Tetragonal Mo6SnGa from first principles

This crystal was derived from Fe6AlSi (P4/mmm; itself a constructed crystal) by replacing Fe by Mo, then replacing Al by Sn, then replacing Si by Ga.

How was it computed?
The geometry is from r2SCAN (our DFT code, 500 eV cutoff) under symmetry constraints. Values from the hybrid HSE06 (our DFT code), PBEsol (our DFT code) and the machine-learned potential PET-MAD-S 1.6 follow a separate relaxation.

Computing times, on virtual CPUs of a shared AMD EPYC server
Method | k-points | One run
r2SCAN (our DFT code) | 8×8×5 | 36 s on 1 CPU
PBEsol (our DFT code) | 8×8×5 | 34 s on 1 CPU
rMS-RPBEl (VASP) | 8×8×5 | not given
r2SCAN+rVV10+SOC (our DFT code) | 8×8×5 | 49 s on 2 CPUs
HSE06 (our DFT code) | 7×7×4 | 41 s on 4 CPUs
PET-MAD-S 1.6 | n/a | under 1 s on 1 CPU
One run is the wall time to compute the 8-atom cell from scratch, at fixed geometry with those k-points, plus any analysis of its bands, orbitals and charges, which differs between methods.

HSE06 tends to make a metal's bands too wide and its moments too large, so a GGA is often nearer to measurement. The density of states is a broadened average over interpolated bands, and can be 20% or more from the value at the Fermi level itself.

What does the calculation predict?
Property | r2SCAN | HSE06 | PBEsol | PET-MAD-S 1.6
Formation energy (eV/atom) | 0.178 | 0.195 | 0.158 | 0.173
Volume per atom (Å³) | 15.95 | 15.76 | 15.65 | 15.94
Bulk modulus (GPa) | 228 | 239 | 233 | 198
Density of states at E_F (states/eV per atom) | 0.81 | 0.58 | 0.92 | n/a
Shear modulus (GPa) | 54 | n/a | 46 | 60
Debye temperature from elasticity (K) | 312 | n/a | 287 | 328

It has no band gap in r2SCAN, and the states at the Fermi level are mainly Mo d. It has none in HSE06 either.

What is known of its stability?
At 0 K, PET-MAD-S 1.6 finds no imaginary vibration in a supercell of 64 atoms. In r2SCAN it is unstable against its elements.

Where are the atoms?
Tetragonal, P4/mmm (No. 123), with a = 4.350 Å, c = 6.744 Å
Sn 1c (1/2, 1/2, 0)
Ga 1d (1/2, 1/2, 1/2)
Mo 1a (0, 0, 0), 1b (0, 0, 1/2), 4i (0, 1/2, 0.260)